Relaxed structures from a DFT study of Ru(dmbd)(CO)2 adsorbed on Al-terminated RuAl(100)

They can include metastable forms and reference structures, such as a clean host or a free molecule. Learned potentials proposed many of the starting structures, and made any amorphous part.

A slab (Al72C8H10O2Ru55), relaxed in rev-vdW-DF2 with the first 72 atoms held:
147
Lattice="12.6974 0 0 0 12.6974 0 0 0 27.5" pbc="T T F"
Al 0 0 6
Al 4.233 0 6
Al 8.465 0 6
Al 2.116 2.116 6
Al 6.349 2.116 6
Al 10.581 2.116 6
Al 0 4.233 6
Al 4.233 4.233 6
Al 8.465 4.233 6
Al 2.116 6.349 6
Al 6.349 6.349 6
Al 10.581 6.349 6
Al 0 8.465 6
Al 4.233 8.465 6
Al 8.465 8.465 6
Al 2.116 10.581 6
Al 6.349 10.581 6
Al 10.581 10.581 6
Ru 2.116 0 7.496
Ru 6.349 0 7.496
Ru 10.581 0 7.496
Ru 0 2.116 7.496
Ru 4.233 2.116 7.496
Ru 8.465 2.116 7.496
Ru 2.116 4.233 7.496
Ru 6.349 4.233 7.496
Ru 10.581 4.233 7.496
Ru 0 6.349 7.496
Ru 4.233 6.349 7.496
Ru 8.465 6.349 7.496
Ru 2.116 8.465 7.496
Ru 6.349 8.465 7.496
Ru 10.581 8.465 7.496
Ru 0 10.581 7.496
Ru 4.233 10.581 7.496
Ru 8.465 10.581 7.496
Al 0 0 8.993
Al 4.233 0 8.993
Al 8.465 0 8.993
Al 2.116 2.116 8.993
Al 6.349 2.116 8.993
Al 10.581 2.116 8.993
Al 0 4.233 8.993
Al 4.233 4.233 8.993
Al 8.465 4.233 8.993
Al 2.116 6.349 8.993
Al 6.349 6.349 8.993
Al 10.581 6.349 8.993
Al 0 8.465 8.993
Al 4.233 8.465 8.993
Al 8.465 8.465 8.993
Al 2.116 10.581 8.993
Al 6.349 10.581 8.993
Al 10.581 10.581 8.993
Ru 2.116 0 10.489
Ru 6.349 0 10.489
Ru 10.581 0 10.489
Ru 0 2.116 10.489
Ru 4.233 2.116 10.489
Ru 8.465 2.116 10.489
Ru 2.116 4.233 10.489
Ru 6.349 4.233 10.489
Ru 10.581 4.233 10.489
Ru 0 6.349 10.489
Ru 4.233 6.349 10.489
Ru 8.465 6.349 10.489
Ru 2.116 8.465 10.489
Ru 6.349 8.465 10.489
Ru 10.581 8.465 10.489
Ru 0 10.581 10.489
Ru 4.233 10.581 10.489
Ru 8.465 10.581 10.489
Al 4.229 0.003 11.946
Al 6.349 2.118 11.947
Al 10.585 2.114 11.95
Al 4.225 4.239 11.949
Al 8.47 4.237 11.947
Al 0 0 11.954
Al 2.113 2.115 11.952
Al 0.002 4.233 11.952
Al 2.123 6.353 11.963
Al 6.347 6.37 11.985
Al 10.581 6.358 11.961
Al 4.246 8.455 11.978
Al 8.449 8.463 11.98
Al 12.691 8.464 11.969
Al 2.108 10.577 11.953
Al 6.355 10.56 11.976
Al 10.588 10.574 11.956
Al 8.467 12.694 11.95
Ru 2.113 -0.001 13.528
Ru 6.347 0.008 13.508
Ru 10.584 0 13.523
Ru 0.001 2.115 13.537
Ru 4.229 2.116 13.518
Ru 8.469 2.114 13.521
Ru 2.109 4.231 13.521
Ru 6.35 4.238 13.482
Ru 10.589 4.227 13.511
Ru 0.003 6.349 13.536
Ru 4.255 6.348 13.539
Ru 8.45 6.359 13.518
Ru 2.135 8.467 13.55
Ru -0.001 10.582 13.534
Ru 4.232 10.578 13.479
Ru 8.472 10.569 13.503
Ru 6.35 8.444 13.604
Ru 10.547 8.467 13.571
Al 4.238 4.237 14.749
Al 8.462 4.245 14.737
Al 2.121 2.118 14.773
Al 6.349 2.134 14.759
Al 10.578 2.116 14.771
Al -0.001 4.235 14.779
Al 2.144 6.348 14.777
Al 10.556 6.335 14.763
Al 12.693 8.466 14.774
Al 2.135 10.582 14.774
Al 6.359 10.631 14.828
Al 10.566 10.588 14.781
Al 4.24 12.68 14.755
Al 8.458 12.677 14.756
Al 12.696 12.693 14.78
Al 4.261 8.467 14.878
Al 8.406 8.471 14.949
Al 6.359 6.292 15.028
Ru 6.173 8.954 16.765
H 8.702 7.26 16.876
C 6.556 5.823 17.018
H 5.882 4.972 17.215
H 7.582 5.438 17.188
C 8.264 8.184 17.298
C 6.571 10.732 17.286
C 4.414 9.179 17.357
H 9.037 8.897 17.61
C 6.236 6.952 17.948
O 3.374 9.349 17.872
O 6.678 11.728 17.894
H 4.224 6.279 18.347
C 7.218 7.945 18.3
C 5.096 6.664 18.899
H 4.768 7.534 19.481
H 5.402 5.869 19.604
H 7.902 9.493 19.637
C 7.356 8.54 19.677
H 6.387 8.725 20.155
H 7.925 7.851 20.328

A slab (Al72C8H10O2Ru55), relaxed in rev-vdW-DF2 with the first 72 atoms held:
147
Lattice="12.6974 0 0 0 12.6974 0 0 0 27.5" pbc="T T F"
Al 0 0 6
Al 4.233 0 6
Al 8.465 0 6
Al 2.116 2.116 6
Al 6.349 2.116 6
Al 10.581 2.116 6
Al 0 4.233 6
Al 4.233 4.233 6
Al 8.465 4.233 6
Al 2.116 6.349 6
Al 6.349 6.349 6
Al 10.581 6.349 6
Al 0 8.465 6
Al 4.233 8.465 6
Al 8.465 8.465 6
Al 2.116 10.581 6
Al 6.349 10.581 6
Al 10.581 10.581 6
Ru 2.116 0 7.496
Ru 6.349 0 7.496
Ru 10.581 0 7.496
Ru 0 2.116 7.496
Ru 4.233 2.116 7.496
Ru 8.465 2.116 7.496
Ru 2.116 4.233 7.496
Ru 6.349 4.233 7.496
Ru 10.581 4.233 7.496
Ru 0 6.349 7.496
Ru 4.233 6.349 7.496
Ru 8.465 6.349 7.496
Ru 2.116 8.465 7.496
Ru 6.349 8.465 7.496
Ru 10.581 8.465 7.496
Ru 0 10.581 7.496
Ru 4.233 10.581 7.496
Ru 8.465 10.581 7.496
Al 0 0 8.993
Al 4.233 0 8.993
Al 8.465 0 8.993
Al 2.116 2.116 8.993
Al 6.349 2.116 8.993
Al 10.581 2.116 8.993
Al 0 4.233 8.993
Al 4.233 4.233 8.993
Al 8.465 4.233 8.993
Al 2.116 6.349 8.993
Al 6.349 6.349 8.993
Al 10.581 6.349 8.993
Al 0 8.465 8.993
Al 4.233 8.465 8.993
Al 8.465 8.465 8.993
Al 2.116 10.581 8.993
Al 6.349 10.581 8.993
Al 10.581 10.581 8.993
Ru 2.116 0 10.489
Ru 6.349 0 10.489
Ru 10.581 0 10.489
Ru 0 2.116 10.489
Ru 4.233 2.116 10.489
Ru 8.465 2.116 10.489
Ru 2.116 4.233 10.489
Ru 6.349 4.233 10.489
Ru 10.581 4.233 10.489
Ru 0 6.349 10.489
Ru 4.233 6.349 10.489
Ru 8.465 6.349 10.489
Ru 2.116 8.465 10.489
Ru 6.349 8.465 10.489
Ru 10.581 8.465 10.489
Ru 0 10.581 10.489
Ru 4.233 10.581 10.489
Ru 8.465 10.581 10.489
Al 4.237 0.002 11.959
Al 8.461 0.009 11.956
Al 12.696 0.001 11.954
Al 2.116 2.116 11.954
Al 6.349 2.117 11.969
Al 10.581 2.116 11.956
Al -0.001 4.231 11.954
Al 4.238 4.231 11.96
Al 8.461 4.224 11.957
Al 6.344 6.344 11.964
Al 2.113 6.353 11.958
Al 10.588 6.353 11.955
Al 0.003 8.465 11.968
Al 4.231 8.465 11.967
Al 8.469 8.464 11.962
Al 2.113 10.576 11.957
Al 6.343 10.585 11.963
Al 10.588 10.577 11.954
Ru 2.114 0.004 13.523
Ru 10.581 0.001 13.532
Ru -0.001 2.116 13.539
Ru 4.232 2.117 13.535
Ru 8.466 2.116 13.538
Ru 2.114 4.229 13.524
Ru 10.581 4.231 13.531
Ru 12.694 6.348 13.529
Ru 4.234 6.358 13.51
Ru 8.462 6.35 13.479
Ru 6.349 8.464 13.472
Ru 4.233 10.572 13.508
Ru 8.463 10.58 13.476
Ru 12.695 10.582 13.528
Ru 6.351 4.253 13.561
Ru 2.147 8.465 13.562
Ru 10.561 8.465 13.564
Ru 6.351 12.677 13.559
Al 2.119 2.116 14.78
Al 6.349 2.116 14.779
Al 10.577 2.116 14.782
Al -0.001 4.238 14.778
Al 4.232 4.255 14.776
Al 8.466 4.256 14.778
Al 2.128 6.344 14.768
Al 10.555 6.347 14.773
Al 0.009 8.465 14.773
Al 2.128 10.587 14.767
Al 10.556 10.582 14.773
Al 0 12.692 14.778
Al 4.231 12.676 14.773
Al 8.464 12.673 14.778
Al 6.352 6.394 14.869
Al 4.299 8.467 14.919
Al 8.42 8.465 14.87
Al 6.351 10.536 14.862
Ru 6.438 8.473 16.557
H 3.672 7.468 17.138
H 3.552 9.284 17.068
C 7.351 6.948 17.192
C 4.219 8.42 17.211
C 7.372 9.991 17.179
H 4.899 11.145 17.448
O 8.023 6.127 17.7
O 8.029 10.824 17.685
C 5.104 8.501 18.363
H 3.486 10.995 18.516
C 4.59 11.027 18.501
H 5.085 6.345 18.579
C 5.176 9.782 19.121
H 4.907 11.923 19.052
C 5.212 7.239 19.203
H 6.179 7.152 19.715
H 4.424 7.242 19.977
C 5.699 9.848 20.359
H 6.112 8.982 20.872
H 5.744 10.799 20.893

A slab (Al72C8H10O2Ru55), relaxed in rev-vdW-DF2 with the first 72 atoms held:
147
Lattice="12.6974 0 0 0 12.6974 0 0 0 27.5" pbc="T T F"
Al 0 0 6
Al 4.233 0 6
Al 8.465 0 6
Al 2.116 2.116 6
Al 6.349 2.116 6
Al 10.581 2.116 6
Al 0 4.233 6
Al 4.233 4.233 6
Al 8.465 4.233 6
Al 2.116 6.349 6
Al 6.349 6.349 6
Al 10.581 6.349 6
Al 0 8.465 6
Al 4.233 8.465 6
Al 8.465 8.465 6
Al 2.116 10.581 6
Al 6.349 10.581 6
Al 10.581 10.581 6
Ru 2.116 0 7.496
Ru 6.349 0 7.496
Ru 10.581 0 7.496
Ru 0 2.116 7.496
Ru 4.233 2.116 7.496
Ru 8.465 2.116 7.496
Ru 2.116 4.233 7.496
Ru 6.349 4.233 7.496
Ru 10.581 4.233 7.496
Ru 0 6.349 7.496
Ru 4.233 6.349 7.496
Ru 8.465 6.349 7.496
Ru 2.116 8.465 7.496
Ru 6.349 8.465 7.496
Ru 10.581 8.465 7.496
Ru 0 10.581 7.496
Ru 4.233 10.581 7.496
Ru 8.465 10.581 7.496
Al 0 0 8.993
Al 4.233 0 8.993
Al 8.465 0 8.993
Al 2.116 2.116 8.993
Al 6.349 2.116 8.993
Al 10.581 2.116 8.993
Al 0 4.233 8.993
Al 4.233 4.233 8.993
Al 8.465 4.233 8.993
Al 2.116 6.349 8.993
Al 6.349 6.349 8.993
Al 10.581 6.349 8.993
Al 0 8.465 8.993
Al 4.233 8.465 8.993
Al 8.465 8.465 8.993
Al 2.116 10.581 8.993
Al 6.349 10.581 8.993
Al 10.581 10.581 8.993
Ru 2.116 0 10.489
Ru 6.349 0 10.489
Ru 10.581 0 10.489
Ru 0 2.116 10.489
Ru 4.233 2.116 10.489
Ru 8.465 2.116 10.489
Ru 2.116 4.233 10.489
Ru 6.349 4.233 10.489
Ru 10.581 4.233 10.489
Ru 0 6.349 10.489
Ru 4.233 6.349 10.489
Ru 8.465 6.349 10.489
Ru 2.116 8.465 10.489
Ru 6.349 8.465 10.489
Ru 10.581 8.465 10.489
Ru 0 10.581 10.489
Ru 4.233 10.581 10.489
Ru 8.465 10.581 10.489
Al 6.353 6.352 11.946
Al 4.232 8.467 11.947
Al 12.694 8.462 11.95
Al 2.111 10.585 11.947
Al 6.356 10.588 11.949
Al 0 0.009 11.961
Al 4.234 0.021 11.985
Al 8.458 0.005 11.963
Al 2.132 2.114 11.98
Al 6.335 2.106 11.978
Al 10.587 2.115 11.969
Al 4.226 4.211 11.976
Al 8.473 4.228 11.953
Al 12.69 4.226 11.956
Al 2.114 6.346 11.95
Al 10.581 6.349 11.954
Al 8.468 8.464 11.952
Al 10.579 10.582 11.952
Ru 2.131 0.01 13.518
Ru 6.326 -0.001 13.539
Ru 10.578 0 13.536
Ru 2.109 4.22 13.502
Ru 6.35 4.23 13.479
Ru 10.582 4.233 13.534
Ru 8.468 6.348 13.528
Ru 12.694 6.349 13.523
Ru 4.234 6.357 13.508
Ru 2.112 8.463 13.521
Ru 6.352 8.465 13.519
Ru 10.58 8.464 13.537
Ru 4.232 10.587 13.483
Ru 8.471 10.58 13.521
Ru 12.689 10.576 13.511
Ru 0.034 2.118 13.571
Ru 4.231 2.096 13.604
Ru 8.446 2.119 13.55
Al 2.119 10.594 14.738
Al 6.342 10.586 14.75
Al 8.437 -0.001 14.777
Al 10.585 2.117 14.774
Al 0.014 4.239 14.781
Al 8.446 4.234 14.774
Al 4.222 4.283 14.827
Al 2.123 6.329 14.756
Al 6.341 6.332 14.755
Al 10.582 6.344 14.78
Al 0.003 8.465 14.771
Al 4.232 8.483 14.759
Al 8.46 8.466 14.773
Al 10.582 10.584 14.779
Al 0.025 12.684 14.763
Al 2.174 2.123 14.947
Al 6.319 2.118 14.88
Al 4.221 12.642 15.028
Ru 4.405 2.61 16.766
H 1.877 0.913 16.871
C 4.026 12.176 17.019
H 4.703 11.327 17.218
H 3.001 11.787 17.19
C 2.313 1.838 17.293
C 4.009 4.388 17.286
C 6.167 2.836 17.355
H 1.538 2.55 17.603
O 7.208 3.007 17.867
O 3.908 5.386 17.892
C 4.341 0.61 17.95
C 3.356 1.601 18.297
H 6.348 12.63 18.364
C 5.474 0.324 18.909
H 5.803 1.197 19.487
H 2.655 3.142 19.636
H 5.161 12.233 19.618
C 3.212 2.195 19.674
H 4.18 2.39 20.152
H 2.651 1.501 20.326

A slab (Al72C8H10O2Ru55), relaxed in rev-vdW-DF2 with the first 72 atoms held:
147
Lattice="12.6974 0 0 0 12.6974 0 0 0 27.5" pbc="T T F"
Al 0 0 6
Al 4.233 0 6
Al 8.465 0 6
Al 2.116 2.116 6
Al 6.349 2.116 6
Al 10.581 2.116 6
Al 0 4.233 6
Al 4.233 4.233 6
Al 8.465 4.233 6
Al 2.116 6.349 6
Al 6.349 6.349 6
Al 10.581 6.349 6
Al 0 8.465 6
Al 4.233 8.465 6
Al 8.465 8.465 6
Al 2.116 10.581 6
Al 6.349 10.581 6
Al 10.581 10.581 6
Ru 2.116 0 7.496
Ru 6.349 0 7.496
Ru 10.581 0 7.496
Ru 0 2.116 7.496
Ru 4.233 2.116 7.496
Ru 8.465 2.116 7.496
Ru 2.116 4.233 7.496
Ru 6.349 4.233 7.496
Ru 10.581 4.233 7.496
Ru 0 6.349 7.496
Ru 4.233 6.349 7.496
Ru 8.465 6.349 7.496
Ru 2.116 8.465 7.496
Ru 6.349 8.465 7.496
Ru 10.581 8.465 7.496
Ru 0 10.581 7.496
Ru 4.233 10.581 7.496
Ru 8.465 10.581 7.496
Al 0 0 8.993
Al 4.233 0 8.993
Al 8.465 0 8.993
Al 2.116 2.116 8.993
Al 6.349 2.116 8.993
Al 10.581 2.116 8.993
Al 0 4.233 8.993
Al 4.233 4.233 8.993
Al 8.465 4.233 8.993
Al 2.116 6.349 8.993
Al 6.349 6.349 8.993
Al 10.581 6.349 8.993
Al 0 8.465 8.993
Al 4.233 8.465 8.993
Al 8.465 8.465 8.993
Al 2.116 10.581 8.993
Al 6.349 10.581 8.993
Al 10.581 10.581 8.993
Ru 2.116 0 10.489
Ru 6.349 0 10.489
Ru 10.581 0 10.489
Ru 0 2.116 10.489
Ru 4.233 2.116 10.489
Ru 8.465 2.116 10.489
Ru 2.116 4.233 10.489
Ru 6.349 4.233 10.489
Ru 10.581 4.233 10.489
Ru 0 6.349 10.489
Ru 4.233 6.349 10.489
Ru 8.465 6.349 10.489
Ru 2.116 8.465 10.489
Ru 6.349 8.465 10.489
Ru 10.581 8.465 10.489
Ru 0 10.581 10.489
Ru 4.233 10.581 10.489
Ru 8.465 10.581 10.489
Al 4.232 0.001 11.955
Al 8.469 0.006 11.955
Al 12.694 0.004 11.955
Al 2.117 2.117 11.955
Al 6.348 2.116 11.955
Al 10.581 2.116 11.967
Al 4.233 4.234 11.955
Al 8.467 4.23 11.957
Al 12.696 4.229 11.956
Al 10.579 6.346 11.964
Al 2.118 6.352 11.961
Al 6.346 6.354 11.962
Al 0.004 8.458 11.964
Al 4.234 8.463 11.968
Al 8.461 8.461 11.966
Al 2.125 10.58 11.954
Al 6.341 10.577 11.956
Al 10.579 10.585 11.961
Ru 2.117 0.001 13.532
Ru 6.347 0.002 13.531
Ru 0.001 2.111 13.528
Ru 4.233 2.117 13.539
Ru 8.464 2.114 13.53
Ru 2.123 4.235 13.529
Ru 6.345 4.232 13.526
Ru 10.58 4.257 13.549
Ru 4.229 6.349 13.542
Ru 12.685 6.349 13.508
Ru 8.474 6.351 13.516
Ru 2.096 8.467 13.547
Ru 10.584 8.463 13.469
Ru -0.001 10.574 13.479
Ru 4.234 10.583 13.532
Ru 8.461 10.582 13.485
Ru 6.371 8.467 13.56
Ru 10.582 12.676 13.565
Al 2.111 2.119 14.779
Al 6.354 2.118 14.779
Al 10.582 2.123 14.773
Al 0.006 4.243 14.758
Al 4.233 4.236 14.785
Al 8.463 4.244 14.77
Al 2.085 6.358 14.789
Al 6.368 6.35 14.778
Al 4.23 8.469 14.775
Al 2.095 10.577 14.77
Al 6.368 10.582 14.78
Al 0.002 12.67 14.775
Al 4.231 12.693 14.78
Al 8.464 12.675 14.776
Al 10.578 6.41 14.901
Al 8.517 8.478 14.868
Al 12.661 8.457 14.886
Al 10.573 10.533 14.851
Ru 10.607 8.543 16.553
H 11.022 5.478 16.778
C 10.545 6.381 17.21
C 11.665 9.963 17.184
C 8.946 8.972 17.386
H 0.134 4.659 17.582
H 9.543 6.133 17.582
H 1.085 8.664 17.716
O 12.294 10.808 17.706
C 1.219 7.605 17.937
O 8.06 9.424 18.007
C 0.18 6.769 18.092
C 11.414 7.165 18.074
H 2.244 7.255 18.082
C 0.43 5.317 18.422
H 1.492 5.126 18.633
H 12.529 4.991 19.288
C 10.931 7.483 19.484
H 9.84 7.601 19.513
H 11.391 8.408 19.86
H 11.206 6.671 20.182

A slab (Al72C8H10O2Ru55), relaxed in rev-vdW-DF2 with the first 72 atoms held:
147
Lattice="12.6974 0 0 0 12.6974 0 0 0 27.5" pbc="T T F"
Al 0 0 6
Al 4.233 0 6
Al 8.465 0 6
Al 2.116 2.116 6
Al 6.349 2.116 6
Al 10.581 2.116 6
Al 0 4.233 6
Al 4.233 4.233 6
Al 8.465 4.233 6
Al 2.116 6.349 6
Al 6.349 6.349 6
Al 10.581 6.349 6
Al 0 8.465 6
Al 4.233 8.465 6
Al 8.465 8.465 6
Al 2.116 10.581 6
Al 6.349 10.581 6
Al 10.581 10.581 6
Ru 2.116 0 7.496
Ru 6.349 0 7.496
Ru 10.581 0 7.496
Ru 0 2.116 7.496
Ru 4.233 2.116 7.496
Ru 8.465 2.116 7.496
Ru 2.116 4.233 7.496
Ru 6.349 4.233 7.496
Ru 10.581 4.233 7.496
Ru 0 6.349 7.496
Ru 4.233 6.349 7.496
Ru 8.465 6.349 7.496
Ru 2.116 8.465 7.496
Ru 6.349 8.465 7.496
Ru 10.581 8.465 7.496
Ru 0 10.581 7.496
Ru 4.233 10.581 7.496
Ru 8.465 10.581 7.496
Al 0 0 8.993
Al 4.233 0 8.993
Al 8.465 0 8.993
Al 2.116 2.116 8.993
Al 6.349 2.116 8.993
Al 10.581 2.116 8.993
Al 0 4.233 8.993
Al 4.233 4.233 8.993
Al 8.465 4.233 8.993
Al 2.116 6.349 8.993
Al 6.349 6.349 8.993
Al 10.581 6.349 8.993
Al 0 8.465 8.993
Al 4.233 8.465 8.993
Al 8.465 8.465 8.993
Al 2.116 10.581 8.993
Al 6.349 10.581 8.993
Al 10.581 10.581 8.993
Ru 2.116 0 10.489
Ru 6.349 0 10.489
Ru 10.581 0 10.489
Ru 0 2.116 10.489
Ru 4.233 2.116 10.489
Ru 8.465 2.116 10.489
Ru 2.116 4.233 10.489
Ru 6.349 4.233 10.489
Ru 10.581 4.233 10.489
Ru 0 6.349 10.489
Ru 4.233 6.349 10.489
Ru 8.465 6.349 10.489
Ru 2.116 8.465 10.489
Ru 6.349 8.465 10.489
Ru 10.581 8.465 10.489
Ru 0 10.581 10.489
Ru 4.233 10.581 10.489
Ru 8.465 10.581 10.489
Al 2.111 2.118 11.95
Al 10.593 2.114 11.946
Al 6.346 2.11 11.955
Al 0.002 4.236 11.962
Al 4.231 4.238 11.959
Al 8.469 4.245 11.957
Al 2.113 6.344 11.957
Al 6.354 6.351 11.967
Al 10.581 6.351 11.959
Al -0.001 8.465 11.955
Al 4.237 8.468 11.956
Al 8.46 8.476 11.974
Al 2.114 10.581 11.954
Al 6.357 10.574 11.972
Al 10.573 10.582 11.963
Al 4.235 12.686 11.954
Al 8.462 12.684 11.971
Al 12.689 12.694 11.959
Ru 6.362 0.011 13.544
Ru 0.013 2.117 13.512
Ru 4.226 2.114 13.471
Ru 8.468 2.119 13.453
Ru 6.36 4.224 13.478
Ru 10.562 4.24 13.543
Ru 8.462 6.337 13.539
Ru 0.003 6.351 13.532
Ru 4.237 6.35 13.502
Ru 2.115 8.464 13.53
Ru 10.581 8.469 13.529
Ru 4.228 10.575 13.526
Ru 12.695 10.58 13.533
Ru 2.112 12.695 13.539
Ru 10.553 12.692 13.546
Ru 2.138 4.23 13.559
Ru 6.348 8.439 13.558
Ru 8.464 10.617 13.583
Al 10.58 2.117 14.717
Al 4.247 0.018 14.759
Al 12.675 0.008 14.77
Al 2.137 2.115 14.777
Al 6.349 2.129 14.822
Al 4.285 4.231 14.827
Al 12.696 4.229 14.768
Al 2.137 6.346 14.777
Al 10.573 6.351 14.78
Al 4.232 8.446 14.782
Al 8.463 8.465 14.78
Al 12.696 8.462 14.78
Al 2.118 10.579 14.778
Al 6.339 10.58 14.778
Al 10.581 10.584 14.796
Al 8.43 4.189 14.875
Al 6.34 6.283 14.866
Al 8.428 0.115 14.969
Ru 6.314 4.134 16.582
H 9.195 3.173 16.745
C 8.356 0.694 17.142
H 9.377 1.081 17.235
C 4.621 3.639 17.236
C 8.414 3.734 17.289
H 8.278 12.332 17.43
C 6.31 5.793 17.516
H 5.864 12.625 17.533
C 7.324 1.494 17.703
O 3.681 3.282 17.842
H 8.85 4.585 17.823
C 7.459 2.916 18.025
C 6.128 0.745 18.227
O 6.251 6.732 18.208
H 5.245 1.376 18.377
H 6.38 0.266 19.191
C 7.137 3.281 19.467
H 7.249 4.362 19.628
H 6.114 3.005 19.756
H 7.831 2.757 20.151
